Relaxed structures: amorphous SiO2/HfO2 with an oxide layer of 50% Nd and 50% Ta

Each slab has the added oxide between SiO2 below and HfO2 above. Learned potentials melted, quenched and relaxed it. DFT then relaxed only its middle, for up to 12 steps.

A slab (Hf24Nd4O112Si24Ta4), relaxed in r2SCAN:
168
Lattice="10.5 0 0 0 10.5 0 0 0 30" pbc="T T F"
O 4.412 6.795 5.459
O 7.144 5.593 5.56
O 6.762 8.245 5.598
O 9.366 8.758 5.607
O 7.743 0.365 5.793
O 1.712 7.989 5.789
O 9.973 4.476 6.041
O 1.966 5.513 5.995
Si 6.051 6.814 5.974
Si 2.872 6.86 6.179
Si 7.913 9.271 6.187
O 7.751 3.126 6.338
Si 8.308 4.665 6.364
Si 0.274 8.526 6.427
O 5.55 1.588 6.468
Si 7.18 1.645 6.668
Si 0.908 4.649 6.901
O 0.64 10.018 6.918
O 3.124 0.401 7.019
O 1.903 3.441 7.424
Si 4.538 0.977 7.586
O 5.881 6.712 7.586
O 10.245 7.582 7.626
O 8.402 5.485 7.761
O 3.268 7.054 7.757
O 7.734 9.245 7.836
Si 1.796 0.036 7.889
O 4.245 4.676 7.961
O 7.498 1.3 8.246
O 0.429 5.288 8.333
Si 4.544 6.226 8.344
Si 3.195 3.532 8.436
Si 9.655 6.299 8.412
O 5.365 10.351 8.437
O 4.045 2.17 8.544
O 1.057 1.199 8.784
Si 6.973 10.341 8.795
O 2.264 9.379 8.935
O 2.558 3.914 9.861
O 4.846 6.559 9.872
O 9.232 6.699 9.885
O 9.348 0.476 10.167
Si 0.349 1.009 10.217
O 7.04 10.128 10.391
Si 2.448 9.546 10.582
O 0.473 2.42 10.949
O 1.119 10.359 11.081
Si 1.761 3.408 11.163
O 3.706 10.436 11.158
Si 5.549 6.234 11.283
Si 8.672 7.114 11.331
Si 8.414 10.216 11.273
O 7.088 6.751 11.431
O 2.493 8.189 11.446
O 5.488 4.636 11.501
O 8.885 8.697 11.535
O 1.013 4.665 11.792
O 2.844 2.614 12.027
O 9.644 6.395 12.415
O 4.559 6.913 12.362
O 8.461 0.534 12.658
Ta 3.725 1.038 12.735
O 5.354 2.325 12.789
Si 3.1 7.487 12.788
Si 0.482 5.648 12.922
Si 5.243 3.952 12.956
O 1.841 6.511 13.253
O 2.219 0.628 13.66
O 3.932 4.422 13.738
O 6.601 4.394 13.834
O 4.807 0.269 14.116
Nd 0.024 0.412 14.119
O 3.415 8.081 14.247
O 6.827 9.065 14.208
O 0.167 4.896 14.329
Nd 6.939 1.219 14.351
O 9.885 8.849 14.405
O 9.175 2.147 15.064
O 8.617 6.582 15.187
Ta 8.236 8.498 15.218
Si 6.268 4.523 15.429
Nd 3.046 5.648 15.397
O 5.615 2.998 15.64
Nd 4.851 9.027 15.727
O 5.291 5.704 15.86
Ta 9.865 5.472 16.02
O 8.419 10.288 16.072
O 7.653 4.389 16.346
O 0.748 6.526 16.396
O 0.475 1.013 16.541
Si 9.85 2.223 16.526
O 3.261 0.406 16.642
O 5.997 0.544 16.703
O 7.048 7.984 16.733
O 10.453 3.724 16.844
Hf 4.523 1.988 16.94
O 3.124 3.687 16.978
O 3.244 7.521 17.135
O 8.693 2.063 17.753
Hf 7.666 0.116 17.88
Hf 1.899 0.42 18.066
O 9.01 5.82 18.112
Hf 7.579 4.03 18.325
O 8.828 8.991 18.337
O 0.9 9.084 18.336
O 5.983 2.638 18.39
O 6.359 5.65 18.622
Ta 2.231 7.654 18.643
O 0.923 2.15 18.712
Hf 2.111 3.789 18.686
O 1.454 5.763 18.746
Hf 7.49 7.454 18.651
O 6.26 9.224 18.721
O 3.437 1.787 18.845
O 3.174 9.502 19.122
O 8.746 0.491 19.833
O 8.914 3.885 19.843
O 3.687 4.152 19.887
Hf 10.163 5.72 19.949
O 3.688 7.188 19.859
Hf 10.016 9.181 19.986
Hf 9.964 2.081 20.076
Hf 4.921 2.364 20.101
Hf 5.021 5.669 20.126
Hf 4.877 9.129 20.088
O 8.89 7.343 20.221
O 0.759 0.364 20.517
O 5.63 0.507 20.536
O 0.845 3.966 20.531
O 6.136 7.443 20.536
O 0.901 7.537 20.458
O 6.159 3.947 20.609
O 4.894 2.206 22.194
O 10.147 2.204 22.17
O 4.893 5.705 22.193
O 10.146 5.703 22.17
O 4.893 9.204 22.194
O 10.146 9.204 22.17
O 2.175 2.197 22.379
O 7.42 2.207 22.378
O 2.174 5.699 22.377
O 7.42 5.704 22.378
O 2.175 9.2 22.38
O 7.418 9.205 22.38
Hf 1.061 0.449 22.658
Hf 6.305 0.456 22.675
Hf 1.061 3.949 22.655
Hf 6.305 3.954 22.676
Hf 1.06 7.45 22.655
Hf 6.305 7.454 22.675
Hf 3.641 2.198 23.777
Hf 8.898 2.204 23.758
Hf 3.64 5.699 23.775
Hf 8.898 5.703 23.757
Hf 3.641 9.198 23.777
Hf 8.897 9.203 23.758
O 4.936 0.453 24.15
O 10.188 0.453 24.125
O 10.191 3.95 24.126
O 10.19 7.454 24.125
O 2.492 0.448 24.198
O 7.75 0.457 24.193
O 2.493 3.949 24.193
O 4.936 3.952 24.151
O 7.751 3.956 24.194
O 2.493 7.448 24.193
O 4.936 7.45 24.15
O 7.751 7.453 24.192

A slab (Hf24Nd4O112Si24Ta4), relaxed in r2SCAN:
168
Lattice="10.5 0 0 0 10.5 0 0 0 30" pbc="T T F"
O 4.008 6.889 5.43
O 0.987 2.714 5.568
O 1.86 5.415 5.556
O 1.375 8.033 5.614
O 0.278 0.039 5.76
O 5.607 4.732 5.8
O 6.736 7.254 5.814
Si 2.464 6.873 6.026
O 9.162 8.438 5.968
Si 5.41 6.345 6.124
O 5.872 1.86 6.151
Si 0.933 4.253 6.189
O 9.908 4.815 6.295
Si 0.179 8.973 6.267
Si 1.073 1.298 6.419
O 6.916 9.828 6.413
O 2.594 0.757 6.641
Si 6.163 3.413 6.617
O 7.766 3.491 6.636
Si 7.649 8.38 6.605
Si 6.219 0.589 7.148
Si 8.824 4.387 7.435
O 2.664 7.051 7.646
O 1.383 4.031 7.719
O 5.21 6.527 7.722
O 4.829 0.07 7.844
O 0.527 1.597 7.949
O 0.377 8.959 7.865
Si 3.307 0.58 8.095
O 5.564 3.476 8.118
O 8.032 5.595 8.115
O 7.77 8.082 8.216
O 7.292 1.156 8.26
Si 3.836 6.4 8.573
O 3.392 2.081 8.718
Si 0.557 3.048 8.698
O 9.531 3.603 8.676
O 3.46 4.846 8.696
Si 4.21 3.451 8.982
O 2.446 10.055 9.058
Si 7.886 6.81 9.183
Si 1.015 9.337 9.309
Si 7.62 1.031 9.817
O 3.992 7.107 9.983
O 1.319 2.939 10.104
O 6.607 6.838 10.141
O 9.212 6.825 10.067
O 1.05 7.978 10.214
O 0.089 10.362 10.194
O 8.207 2.304 10.519
O 4.057 3.418 10.612
O 7.318 10.253 10.655
Si 5.288 7.418 10.906
Si 10.291 7.414 11.111
O 5.208 9.02 11.128
Si 2.553 3.091 11.23
Si 10.394 10.149 11.838
O 9.684 8.678 11.933
Si 6.187 10.025 11.969
O 5.702 1.105 12.099
O 2.667 1.781 12.133
Si 8.872 2.391 12.073
O 9.918 3.607 12.123
O 2.006 4.363 12.072
O 0.181 6.205 12.081
O 5.235 6.549 12.241
O 9.473 0.914 12.269
Si 0.527 4.734 12.621
O 1.228 10.125 12.704
O 7.647 2.608 13.073
Si 6.056 2.194 13.315
O 5.233 3.597 13.334
O 6.626 9.341 13.299
Ta 2.175 0.949 13.844
Ta 5.586 5.487 13.774
O 0.552 4.69 14.227
O 7.308 5.615 14.293
O 0.445 1.365 14.657
O 5.949 1.478 14.724
O 2.583 2.624 14.749
O 3.395 0.037 14.832
O 4.738 6.465 14.995
Ta 0.661 3.142 15.382
Nd 5.967 8.799 15.508
O 8.146 9.726 15.761
O 9.33 3.275 15.892
Nd 7.756 1.542 16.249
Nd 8.39 5.474 16.422
O 9.775 7.257 16.355
Nd 4.262 1.794 16.504
O 6.151 3.17 16.896
O 6.808 7.146 16.943
O 5.782 0.067 16.958
O 1.401 3.478 16.987
Ta 9.315 8.92 17.011
O 0.195 10.164 17.032
O 7.915 9.201 18.413
O 2.372 1.514 18.536
O 7.568 1.613 18.6
O 7.559 5.064 18.567
O 10.226 5.171 18.688
O 2.239 8.587 18.725
O 4.986 1.687 18.817
O 10.326 1.721 18.843
O 5.02 5.133 18.759
O 2.251 5.223 18.824
O 10.221 8.439 18.829
O 5.18 8.608 18.825
Hf 6.219 6.786 18.856
Hf 1.07 3.43 19.026
Hf 6.276 3.408 18.967
Hf 1.075 10.43 18.957
Hf 6.249 10.433 19.009
Hf 1.121 6.872 19.218
Hf 8.907 5.146 20.229
O 7.756 7.003 20.185
Hf 3.6 1.605 20.298
Hf 8.892 1.664 20.259
Hf 3.67 5.142 20.303
Hf 3.664 8.635 20.267
Hf 8.854 8.739 20.31
O 7.761 3.394 20.427
O 2.495 3.329 20.458
O 2.491 10.379 20.5
O 7.7 10.435 20.563
O 10.285 10.368 20.64
O 5.022 3.414 20.712
O 10.273 3.479 20.711
O 2.505 6.925 20.657
O 5.014 6.857 20.702
O 5.005 10.4 20.701
O 10.271 6.835 20.766
O 3.874 1.643 22.399
O 9.124 1.647 22.388
O 3.874 5.143 22.4
O 9.128 5.149 22.385
O 3.87 8.65 22.4
O 9.124 8.657 22.385
O 1.156 1.648 22.591
O 6.402 1.645 22.593
O 1.156 5.145 22.587
O 6.402 5.148 22.586
O 1.153 8.649 22.593
O 6.4 8.648 22.587
Hf 0.041 3.396 22.87
Hf 5.289 3.396 22.88
Hf 0.043 6.897 22.869
Hf 5.288 6.897 22.88
Hf 0.04 10.399 22.873
Hf 5.285 10.396 22.883
Hf 2.626 1.644 23.985
Hf 7.88 1.645 23.976
Hf 2.625 5.142 23.983
Hf 7.878 5.148 23.97
Hf 2.624 8.646 23.986
Hf 7.877 8.648 23.972
O 9.173 3.398 24.341
O 9.175 6.9 24.338
O 9.173 10.399 24.349
O 1.478 3.397 24.407
O 3.922 3.392 24.356
O 6.733 3.4 24.401
O 1.48 6.894 24.401
O 3.923 6.895 24.356
O 6.734 6.899 24.4
O 1.478 10.398 24.407
O 3.921 10.395 24.361
O 6.732 10.394 24.405

A slab (Hf24Nd4O112Si24Ta4), relaxed in r2SCAN:
168
Lattice="10.5 0 0 0 10.5 0 0 0 30" pbc="T T F"
O 7.545 0.778 5.411
O 10.329 0.141 5.527
O 1.851 8.677 5.639
O 4.796 1.503 5.755
O 2.276 0.732 5.905
O 6.737 3.185 5.923
O 2.401 5.958 5.857
Si 8.825 0.057 6.14
O 4.416 7.71 6.14
O 8.548 8.969 6.135
Si 6.364 1.635 6.168
Si 1.202 10.078 6.233
O 6.147 5.694 6.335
Si 2.773 7.508 6.293
O 2.776 3.269 6.415
Si 3.366 1.736 6.522
Si 2.027 4.667 6.825
O 0.393 4.509 6.871
Si 6.69 4.343 7.036
O 9.346 6.672 7.076
Si 5.548 6.995 7.097
Si 8.456 7.984 7.401
O 8.212 4.478 7.579
O 6.854 7.806 7.609
O 8.913 0.657 7.672
Si 9.656 5.201 7.687
O 6.475 1.238 7.751
O 0.888 9.844 7.823
O 2.497 7.604 7.892
O 3.584 1.217 8.038
O 5.593 3.934 8.178
O 2.55 5.073 8.313
O 4.798 6.534 8.457
Si 7.773 1.135 8.734
O 9.142 8.653 8.705
Si 3.217 6.475 8.803
Si 0.05 9.358 9.125
O 10.115 5.268 9.234
O 8.37 2.485 9.346
O 4.93 9.841 9.252
Si 4.256 0.821 9.396
Si 5.52 3.545 9.806
O 7.296 0.077 9.882
O 5.3 1.954 9.905
O 9.892 0.157 9.96
O 2.957 6.489 10.386
O 0.948 8.75 10.378
Si 6.095 9.565 10.36
O 4.26 4.264 10.466
O 3.201 0.73 10.617
Si 0.127 4.879 10.697
O 6.553 8.097 10.73
O 6.823 3.781 10.812
O 1.589 4.199 10.781
Si 8.265 2.995 10.875
Si 2.989 5.015 11.126
O 9.417 4.027 11.358
Si 9.431 0.296 11.534
O 0.263 6.216 11.586
O 8.61 1.701 11.796
O 5.344 10.084 11.799
Si 1.212 9.308 11.925
Si 3.798 0.146 12.02
O 0.438 0.205 12.211
O 8.586 9.628 12.238
O 2.78 9.404 12.331
O 3.157 5.207 12.684
Nd 7.168 8.159 12.871
Si 10.485 6.782 13.043
O 0.611 8.276 13.081
O 3.791 1.26 13.163
O 8.898 6.628 13.393
O 0.671 6.083 14.362
Nd 2.951 5.202 14.836
O 1.554 1.19 14.918
Hf 3.598 1.334 15.121
O 4.356 3.304 15.145
Nd 8.919 4.934 15.086
O 7.14 3.591 15.184
O 4.021 7.2 15.206
O 6.938 7.497 15.238
O 4.371 10.045 15.247
O 0.359 3.696 15.766
Si 5.787 3.358 16.006
Nd 0.608 7.888 15.986
O 9.199 9.109 15.981
Ta 0.701 1.998 16.385
Ta 4.15 8.566 16.417
O 5.654 1.802 16.635
O 9.128 6.545 16.73
Ta 7.721 8.269 16.67
O 2.391 8.973 16.748
O 9.557 1.202 16.783
O 2.151 6.095 16.897
O 5.638 4.627 17.036
O 6.073 9.328 16.988
O 2.64 1.671 17.064
O 4.499 7.413 18.136
Hf 5.932 0.569 18.22
O 7.414 7.244 18.407
O 7.943 9.801 18.432
O 0.658 2.154 18.462
O 0.539 7.381 18.47
O 4.077 9.987 18.456
O 7.752 4.746 18.631
O 0.539 4.856 18.645
Hf 5.805 5.778 18.652
Ta 2.134 5.995 18.715
O 0.671 10.153 18.676
Hf 9.369 0.788 18.8
O 3.832 4.975 18.809
Hf 9.324 6.095 18.783
Hf 2.485 0.806 18.911
O 7.397 1.801 18.948
O 4.559 1.851 19.221
O 2.481 7.449 19.988
Hf 4.253 8.561 19.953
Hf 0.581 3.386 20.109
Hf 7.753 3.404 20.101
Hf 3.943 3.459 20.148
Hf 7.549 8.593 20.084
Hf 0.615 8.711 20.058
O 9.285 7.463 20.241
O 9.432 2.201 20.311
O 5.843 7.301 20.326
O 2.296 2.221 20.357
O 5.852 4.4 20.409
O 5.924 9.932 20.375
O 2.202 4.75 20.567
O 9.377 4.722 20.564
O 2.403 9.915 20.55
O 9.367 9.972 20.554
O 0.603 3.54 22.21
O 4.104 3.54 22.208
O 7.607 3.542 22.206
O 0.596 8.791 22.203
O 4.106 8.79 22.203
O 7.616 8.792 22.203
O 0.604 0.819 22.397
O 4.105 0.815 22.399
O 7.607 0.818 22.394
O 0.602 6.066 22.399
O 4.103 6.065 22.4
O 7.604 6.068 22.395
Hf 9.352 4.949 22.691
Hf 2.351 4.951 22.693
Hf 5.854 4.952 22.69
Hf 2.352 10.204 22.686
Hf 5.857 10.203 22.684
Hf 9.355 10.199 22.688
Hf 0.604 2.284 23.792
Hf 4.105 2.287 23.79
Hf 7.607 2.285 23.788
Hf 0.601 7.538 23.787
Hf 4.104 7.537 23.786
Hf 7.606 7.537 23.786
O 2.354 1.139 24.214
O 5.856 1.138 24.213
O 9.354 1.134 24.215
O 2.354 3.58 24.166
O 5.856 3.579 24.161
O 9.35 3.577 24.164
O 2.352 6.391 24.215
O 5.854 6.39 24.213
O 9.351 6.386 24.215
O 2.35 8.831 24.154
O 5.857 8.83 24.154
O 9.355 8.829 24.166

A slab (Hf24Nd4O112Si24Ta4), relaxed in r2SCAN:
168
Lattice="10.5 0 0 0 10.5 0 0 0 30" pbc="T T F"
O 3.939 5.173 5.512
O 6.318 6.711 5.489
O 1.421 1.264 5.743
O 8.316 8.392 5.668
O 9.181 1.003 5.809
O 1.202 4.577 5.808
O 3.978 0.631 5.944
O 0.269 9.429 5.944
O 8.992 4.563 6.006
O 10.44 6.802 6.015
O 5.67 9.144 5.976
O 6.534 1.057 6.168
Si 5.37 5.598 6.181
Si 0.126 0.5 6.327
O 6.305 4.277 6.337
Si 6.825 8.054 6.25
Si 2.709 4.539 6.4
Si 9.786 8.22 6.374
Si 10.389 5.257 6.488
Si 5.329 0.082 6.618
Si 2.78 1.459 6.612
O 3.137 3.019 6.697
Si 7.97 1.132 6.891
Si 7.769 4.099 6.996
O 8.038 2.604 7.526
O 4.993 6.322 7.581
O 2.613 5.385 7.784
O 0.086 0.824 7.939
O 7.034 8.044 7.879
O 9.595 8.329 7.989
O 8.042 10.459 8.003
O 2.591 0.856 8.113
O 10.423 5.112 8.123
O 5.168 0.045 8.241
O 7.86 4.992 8.345
Si 3.793 6.082 8.625
Si 8.206 8.943 8.568
Si 1.27 0.757 9.04
Si 9.235 4.966 9.215
O 3.221 7.527 9.176
O 1.532 9.776 9.734
Si 5.124 0.296 9.838
O 4.277 5.18 9.854
O 4.527 1.802 10.145
O 7.915 8.484 10.094
O 0.989 1.84 10.156
O 9.9 3.955 10.239
O 8.998 6.216 10.236
Si 2.791 8.733 10.212
O 4.123 9.671 10.433
O 6.616 0.274 10.502
O 8.825 1.804 10.579
Si 10.214 2.539 10.874
O 6.404 6.315 10.948
Si 7.83 7.09 10.929
Si 5.105 5.384 11.228
Si 7.971 0.665 11.361
Si 4.462 2.546 11.581
O 2.18 8.157 11.562
O 5.46 3.848 11.668
O 9.045 10.06 11.692
O 2.96 3.108 11.905
O 0.289 2.73 12.397
O 4.142 6.044 12.357
Nd 0.201 8.86 12.394
O 8.24 7.356 12.483
O 4.846 1.437 12.691
O 7.463 1.434 12.7
Si 1.796 2.921 13.021
Si 6.16 1.087 13.566
O 1.738 4.356 13.843
O 2.235 1.657 13.926
Ta 3.087 5.78 13.925
O 10.406 7.092 14.018
O 6.274 10.02 14.031
O 0.639 10.065 14.272
Ta 8.576 6.97 14.396
O 8.127 5.152 14.544
O 6.131 2.079 14.846
O 2.539 7.214 14.901
Si 1.293 0.86 15.015
O 4.29 4.99 14.968
O 8.612 8.879 14.972
O 6.541 7.4 15.445
O 0.313 2 15.532
Nd 9.872 4.032 15.711
Ta 6.859 9.256 15.698
Nd 0.61 8.411 15.956
Nd 6.275 5.013 16.09
O 2.13 0.041 16.207
O 9.269 6.753 16.381
O 5.316 10.419 16.375
O 7.8 0.319 16.479
O 7.917 3.268 16.583
Ta 6.124 1.632 16.712
O 5.051 3.232 16.976
O 7.273 8.667 17.836
O 1.964 8.358 17.912
O 10.085 4.671 18.017
Hf 3.153 10.385 17.952
O 2.26 1.865 18.14
O 9.869 8.857 18.102
O 2.279 5.148 18.155
O 7.496 5.29 18.202
O 4.814 5.493 18.178
O 4.713 1.29 18.253
Hf 8.564 7.056 18.31
O 4.431 8.683 18.305
O 7.227 1.718 18.384
O 9.786 1.667 18.367
Hf 3.436 3.463 18.436
Hf 8.577 10.474 18.479
Hf 8.516 3.409 18.634
Hf 3.328 6.922 18.632
O 1.874 10.348 19.559
Hf 0.817 1.688 19.698
Hf 0.759 5.079 19.672
Hf 0.712 8.652 19.692
Hf 5.877 8.742 19.73
Hf 6.075 5.319 19.777
Hf 5.87 1.596 19.9
O 9.835 6.883 19.926
O 7.115 7.089 19.883
O 7.159 10.339 19.915
O 1.895 3.438 19.993
O 7.071 3.519 20.048
O 1.864 6.906 20.027
O 4.564 3.386 20.102
O 9.89 10.352 20.2
O 9.86 3.456 20.252
O 4.583 6.935 20.262
O 4.637 10.415 20.317
O 0.496 1.661 21.878
O 5.747 1.662 21.88
O 0.497 5.171 21.876
O 5.747 5.167 21.88
O 0.498 8.669 21.877
O 5.747 8.668 21.88
O 3.219 1.672 22.073
O 8.469 1.673 22.073
O 3.22 5.171 22.074
O 8.468 5.171 22.072
O 3.219 8.67 22.073
O 8.47 8.67 22.073
Hf 4.333 3.422 22.366
Hf 9.582 3.423 22.363
Hf 4.334 6.922 22.363
Hf 9.585 6.921 22.361
Hf 4.335 10.421 22.363
Hf 9.585 10.421 22.361
Hf 1.749 1.668 23.462
Hf 6.999 1.669 23.464
Hf 1.748 5.17 23.462
Hf 6.999 5.17 23.464
Hf 1.748 8.669 23.462
Hf 7 8.669 23.463
O 0.456 3.422 23.832
O 5.706 3.42 23.837
O 0.455 6.922 23.834
O 5.706 6.924 23.836
O 0.455 10.421 23.834
O 5.706 10.421 23.836
O 2.896 3.42 23.89
O 8.147 3.422 23.89
O 2.896 6.92 23.887
O 8.148 6.919 23.888
O 2.896 10.42 23.887
O 8.147 10.42 23.886

A slab (Hf24Nd4O112Si24Ta4), relaxed in r2SCAN:
168
Lattice="10.5 0 0 0 10.5 0 0 0 30" pbc="T T F"
O 1.486 5.811 5.312
O 1.448 0.438 5.606
O 2.027 2.975 5.568
O 0.643 8.482 5.669
O 9.312 0.175 5.987
O 3.98 1.221 5.984
Si 1.259 4.335 6.026
O 6.756 0.891 6.149
O 10.128 4.132 6.065
Si 1.515 7.2 6.221
O 5.111 9.277 6.23
Si 0.287 9.986 6.228
Si 2.407 1.551 6.302
O 3.102 7.544 6.435
Si 5.26 0.381 6.554
Si 8.188 0.898 6.961
Si 4.492 8.036 7.113
O 7.865 5.227 7.242
O 8.543 2.497 7.288
Si 9.067 4.085 7.321
O 5.612 6.841 7.309
O 1.867 4.511 7.529
O 0.76 6.857 7.628
O 2.063 1.444 7.932
O 0.387 9.993 7.851
Si 6.961 6.324 8.107
O 5.217 0.581 8.155
O 8.077 10.421 8.306
Si 0.943 5.465 8.449
O 7.754 7.709 8.54
O 10.018 4.666 8.571
O 4.125 8.691 8.57
Si 0.948 0.635 8.852
Si 7.733 9.169 9.263
Si 4.861 9.972 9.263
O 6.603 5.361 9.369
O 10.392 1.713 9.526
O 1.484 5.898 9.864
O 6.257 9.382 9.873
O 1.565 10.214 10.04
O 8.15 3.169 10.258
O 4.17 0.195 10.48
O 8.82 9.226 10.454
Si 6.984 4.316 10.562
Si 9.611 2.537 10.728
O 5.606 3.643 11.061
O 3.585 5.328 11.177
Si 2.259 6.263 11.22
O 3.26 2.506 11.349
O 0.015 3.742 11.34
O 2.451 7.904 11.299
Si 1.764 9.398 11.425
O 7.574 5.277 11.7
Si 3.733 1.008 11.792
Si 4.139 3.886 11.769
O 9.46 1.48 11.965
Si 9.257 8.945 11.971
O 0.332 9.193 12.146
O 8.921 7.424 12.334
O 1.302 5.779 12.436
O 2.614 10.433 12.389
Si 0.41 4.456 12.755
O 4.911 1.206 12.867
Si 8.302 6.045 12.868
O 8.439 9.876 13.059
Si 8.702 1.004 13.317
O 4.086 3.919 13.34
O 7.376 1.947 13.378
O 9.504 5.057 13.432
O 0.991 3.52 13.881
Si 5.959 1.511 14.073
O 7.427 6.264 14.17
O 9.462 1.119 14.74
O 6.272 0.11 14.819
O 4.521 8.409 14.868
Nd 2.874 3.044 15.022
O 3.277 0.675 15.116
Nd 6.82 8.357 15.136
O 5.507 2.518 15.292
Ta 3.055 9.366 15.416
O 1.347 8.495 15.476
Nd 8.701 4.828 15.756
O 3.826 5.053 15.974
O 9.196 7.068 16.13
O 0.893 2.124 16.605
O 6.706 5.369 16.566
Ta 9.841 1.235 16.66
Nd 5.342 0.716 16.927
O 8.476 2.611 16.946
Ta 0.167 7.911 16.903
O 9.994 9.791 16.919
Ta 5.113 4.447 17.038
O 7.01 9.462 17.1
O 1.185 6.277 17.15
O 3.456 9.544 17.195
O 4.119 2.773 17.508
O 4.372 5.185 18.628
O 1.273 8.236 18.636
O 9.422 1.029 18.724
Hf 2.447 6.198 18.731
O 9.268 7.737 18.738
O 6.834 0.948 18.812
O 6.72 4.252 18.837
O 1.602 0.757 18.893
O 1.827 4.226 18.916
O 9.324 4.436 18.878
O 6.729 7.617 18.932
Hf 7.804 9.41 18.906
O 4.134 0.715 19.049
O 3.795 7.763 19.05
Hf 2.719 2.412 19.122
Hf 8.029 2.632 19.165
Hf 7.93 6.021 19.313
Hf 2.795 9.58 19.279
O 1.202 6.209 20.33
Hf 0.142 0.805 20.39
Hf 0.237 4.329 20.359
Hf 5.321 4.391 20.449
Hf 5.272 7.708 20.429
Hf 0.053 7.948 20.399
Hf 5.523 0.835 20.484
O 6.482 9.538 20.454
O 1.238 2.539 20.632
O 6.536 2.61 20.689
O 3.959 2.717 20.724
O 9.206 9.609 20.708
O 9.239 2.605 20.819
O 6.557 5.984 20.779
O 1.284 9.571 20.753
O 4.003 6.014 20.943
O 9.225 6.154 20.871
O 4.02 9.528 20.926
O 5.127 0.837 22.531
O 10.374 0.846 22.519
O 5.131 4.339 22.529
O 10.376 4.343 22.523
O 5.131 7.831 22.534
O 10.378 7.84 22.523
O 2.6 0.832 22.715
O 7.846 0.847 22.723
O 2.601 4.331 22.717
O 7.849 4.348 22.728
O 2.605 7.83 22.722
O 7.849 7.843 22.726
Hf 3.717 2.583 23.008
Hf 8.962 2.596 23.008
Hf 3.719 6.08 23.012
Hf 8.964 6.095 23.012
Hf 3.717 9.583 23.013
Hf 8.962 9.595 23.006
Hf 1.127 0.834 24.103
Hf 6.378 0.842 24.116
Hf 1.128 4.332 24.106
Hf 6.378 4.342 24.118
Hf 1.129 7.832 24.107
Hf 6.38 7.839 24.121
O 2.276 2.58 24.53
O 5.084 2.591 24.485
O 7.527 2.593 24.538
O 10.335 2.591 24.479
O 2.273 6.079 24.531
O 5.081 6.083 24.494
O 7.526 6.095 24.544
O 10.332 6.09 24.485
O 2.272 9.582 24.53
O 5.081 9.589 24.492
O 7.524 9.593 24.535
O 10.331 9.595 24.477
